Relaxed surfaces of Bi3VO7 (P-1)

Miller indices refer to the conventional cell with roughly a = 5.6 Å, b = 8.4 Å, c = 14.2 Å, alpha = 81.1°, beta = 87.7°, gamma = 88.7°. A slab's termination, or an adsorbate's site, needn't be the most stable one. Unless it was free, the lattice is the bulk crystal's, which may come from another functional.

A (001) slab (12 Bi, 28 O and 4 V atoms), relaxed in r2SCAN+rVV10:
44
Lattice="5.6027 0 0 0.2154 8.4343 0 0 0 27.2734" pbc="T T F"
Bi 1.851 7.387 7.612
O 5.035 3.768 7.757
O 0.251 0.584 7.912
O 2.908 0.599 7.859
O 4.292 6.511 7.94
Bi 1.523 2.306 8.613
V 4.42 4.967 8.709
Bi 4.34 0.067 9.409
O 2.862 4.525 9.353
O 1.792 7.29 9.679
O 5.439 5.081 10.116
O 3.016 1.739 10.253
O 0.194 1.896 10.305
Bi 1.725 5.753 11.105
Bi 4.258 3.058 11.449
O 3.238 7.287 12.045
O 0.394 7.288 12.11
Bi 1.352 0.884 12.176
O 1.992 3.106 12.668
O 4.893 1.525 12.821
V 4.566 6.809 13.004
O 4.595 5.168 13.136
O 1.862 5.458 14.138
V 1.89 3.816 14.269
O 1.348 0.666 14.453
O 4.464 7.52 14.605
Bi 4.889 1.307 15.098
O 0.459 3.338 15.164
O 3.218 3.339 15.229
Bi 2.198 7.567 15.825
Bi 4.732 4.873 16.169
O 0.445 0.295 16.969
O 3.225 0.452 17.021
O 1.018 5.545 17.157
O 4.665 3.335 17.594
Bi 1.901 2.124 17.864
O 3.595 6.101 17.921
V 2.037 5.659 18.564
Bi 4.934 8.32 18.66
O 2.164 4.115 19.334
O 0.387 1.607 19.361
O 3.333 1.593 19.414
O 1.422 6.857 19.516
Bi 4.605 3.239 19.662

A (01-2) slab (36 Bi, 84 O and 12 V atoms), relaxed in r2SCAN+rVV10:
132
Lattice="5.6027 0 0 -1.069 23.6248 0 0 0 30.8234" pbc="T T F"
O 2.693 10.562 7.289
Bi 1.318 12.16 7.351
O 0.092 10.325 7.512
O 0.991 6.051 7.724
Bi 1.698 8.699 7.708
O 3.182 15.747 8.043
O 3.184 13.018 8.369
O 3.761 8.233 8.548
Bi 4.221 10.837 9.026
V 3.38 14.604 9.147
O 0.482 3.62 9.157
V 0.934 5.309 9.17
O 0.507 12.145 9.291
Bi 1.286 0.45 9.368
O 1.656 22.432 9.789
O 1.651 8.959 9.909
O -0.64 14.845 9.945
O -0.979 22.403 9.928
O 2.452 5.519 10.012
O -0.244 6.042 10.244
O 2.155 14.895 10.348
Bi 0.621 16.677 10.326
Bi 4.359 3.213 10.518
Bi 3.664 7.451 10.454
O 5.225 1.233 10.642
O 4.27 17.857 10.636
Bi 0.258 20.792 10.57
O 2.468 1.153 11.001
O 4.81 9.505 10.989
O 4.003 12.347 11.158
Bi 0.442 13.194 11.222
V 0.856 9.402 11.417
Bi 2.99 23.059 11.404
O 1.7 18.605 11.497
O 3.933 20.363 11.731
V 3.389 18.711 11.807
O 1.387 10.933 12.071
O -0.113 3.721 12.213
O 0.427 16.04 12.263
O 0.795 21.844 12.351
O 2.622 3.616 12.452
Bi 1.357 5.394 12.478
O 1.055 8.167 12.491
Bi 1.684 1.786 12.916
Bi 3.409 11.659 13.04
Bi 3.42 15.165 13.063
O 3.704 17.991 13.332
O 3.655 0.968 13.391
O 3.636 6.139 13.426
O 2.159 13.364 13.392
O 4.906 13.397 13.442
O 3.709 8.946 13.465
Bi 0.473 17.356 14.09
V 0.359 21.753 14.072
Bi 4.292 4.033 14.314
V 3.704 7.607 14.388
O -0.903 22.873 14.414
O 0.737 4.937 14.487
O -0.06 20.219 14.515
O 1.951 15.696 14.644
O 4.82 15.682 14.749
O 1.729 22.182 15.002
Bi 0.622 13.939 15.066
O 5.492 2.275 15.343
Bi 4.111 0.442 15.37
O 2.623 2.311 15.384
O 2.341 7.704 15.439
O 5.075 7.74 15.48
Bi 0.854 9.574 15.454
O 2.166 11.458 15.821
Bi 3.274 19.701 15.757
O 4.678 17.959 16.074
O 1.945 17.944 16.18
O 4.228 5.079 16.336
O 3.955 13.422 16.309
V 1.261 2.408 16.436
O 4.799 10.768 16.409
Bi 0.673 5.983 16.509
Bi 3.422 16.285 16.733
V 3.536 11.888 16.752
O 1.255 1.07 17.358
O 1.328 3.876 17.398
O 1.31 9.048 17.433
O 4.592 20.244 17.381
O 1.737 20.276 17.431
O 0.192 15.649 17.491
Bi 0.475 18.475 17.76
Bi 0.486 21.981 17.784
Bi 3.28 8.229 17.907
O 3.91 1.849 18.332
Bi 3.607 4.622 18.345
O 2.342 6.4 18.371
O 3.101 11.796 18.472
O 5.077 6.295 18.61
O 3.468 17.6 18.56
O 2.508 22.707 18.753
V 0.507 14.929 19.016
O -0.037 13.278 19.093
O 2.196 15.035 19.327
V 4.109 0.614 19.406
Bi 0.905 10.581 19.419
Bi 3.453 20.446 19.602
O -0.108 21.293 19.665
O 0.154 0.511 19.834
O 2.496 8.862 19.822
O -0.261 8.783 20.181
O -0.375 15.784 20.187
Bi 0.605 6.802 20.305
Bi 3.638 12.849 20.253
Bi 1.301 2.564 20.369
Bi 3.275 16.963 20.497
O 1.741 18.746 20.475
O 5.208 3.973 20.58
O 2.512 4.497 20.812
O 3.313 1.057 20.915
O 4.874 11.238 20.896
O 4.536 18.796 20.879
O 2.24 11.208 21.035
Bi 3.678 9.566 21.456
O 3.389 21.496 21.532
V 4.03 4.707 21.654
O 4.482 6.395 21.666
V 0.515 19.036 21.677
Bi -0.325 22.803 21.797
O 1.204 1.783 22.276
O 0.712 20.622 22.454
O 0.714 17.893 22.78
Bi 3.267 1.317 23.115
O 3.973 3.964 23.099
O 3.803 23.316 23.312
Bi 2.578 21.481 23.473
O 1.203 23.079 23.534

A (01-1) slab (24 Bi, 56 O and 8 V atoms), relaxed in r2SCAN+rVV10 with the first 44 atoms held:
88
Lattice="5.6027 0 0 -0.8536 17.5429 0 0 0 29.4393" pbc="T T F"
O 1.238 10.71 12.045
V 0.588 16.838 11.995
Bi 0.678 7.507 12.129
O 2.565 3.545 12.22
O -0.141 3.571 12.182
O 4.244 6.582 12.224
O 0.3 0.523 12.393
O 3.306 13.179 12.426
Bi 4.102 1.857 12.738
O 0.053 15.365 12.677
Bi 3.289 10.171 12.811
O 2.057 17.289 12.763
V 1.231 4.042 13.174
O 1.334 5.752 13.542
Bi 0.775 12.608 13.464
O 2.369 8.505 13.755
O 5.171 8.325 14.023
Bi 3.692 15.281 13.991
Bi 3.613 6.818 14.24
O 2.254 11.18 14.417
O -0.529 11.123 14.455
O 1.185 3.154 14.556
O 3.995 4.171 14.883
O 2.073 13.689 15.022
O 4.855 13.746 14.984
Bi 1.567 0.507 15.2
Bi 0.634 9.587 15.448
O 4.758 16.543 15.416
O 1.957 16.364 15.684
O 3.845 1.574 15.897
Bi 3.551 12.261 15.976
V 3.949 3.284 16.266
Bi 1.037 14.698 16.628
Bi 1.078 5.468 16.701
O 2.269 7.579 16.677
O 4.274 9.504 16.763
O 4.88 6.803 17.046
O 1.02 11.689 17.013
O 0.936 0.744 17.215
O 2.615 3.781 17.219
O 5.321 3.755 17.257
Bi 3.648 17.362 17.311
V 3.739 8.031 17.444
O 3.089 14.158 17.395
Bi 4.023 2.713 7.534
O 3.617 9.091 8.147
O 2.656 1.216 8.279
O 5.355 1.224 8.261
Bi 1.367 5.646 8.553
O 2.442 3.825 8.739
O 5.346 3.881 8.791
O 3.302 6.518 9.272
Bi 2.983 17.338 9.513
Bi 1.162 2.115 9.631
V 3.662 8.323 9.56
O 2.666 12.233 9.898
Bi 0.969 10.937 9.999
O 3.574 14.906 10.317
O 0.87 17.012 10.282
O 5.164 8.643 10.362
O 0.662 5.747 10.491
O 2.42 8.95 10.553
O -0.266 12.641 10.627
O 3.927 1.574 10.687
Bi 4.199 4.911 10.702
V 3.721 13.302 10.77
Bi 0.981 2.415 18.738
V 0.606 11.567 18.669
O 1.252 5.752 18.752
O 4.592 12.228 18.812
O 4.517 1.579 18.948
O 1.906 15.919 18.886
O 0.752 9.963 19.123
O 4.765 16.226 19.077
O 3.456 7.857 19.157
Bi 3.357 13.931 19.44
O 1.661 12.635 19.542
Bi 4.018 5.211 19.808
Bi 1.343 7.531 19.927
V 0.665 16.546 19.88
O 1.878 0.808 20.168
O -0.166 3.444 20.648
O 2.738 3.501 20.701
Bi 3.813 1.68 20.886
O -0.175 6.101 21.178
O 2.524 6.11 21.16
O 0.709 15.777 21.292
Bi 1.157 4.613 21.905
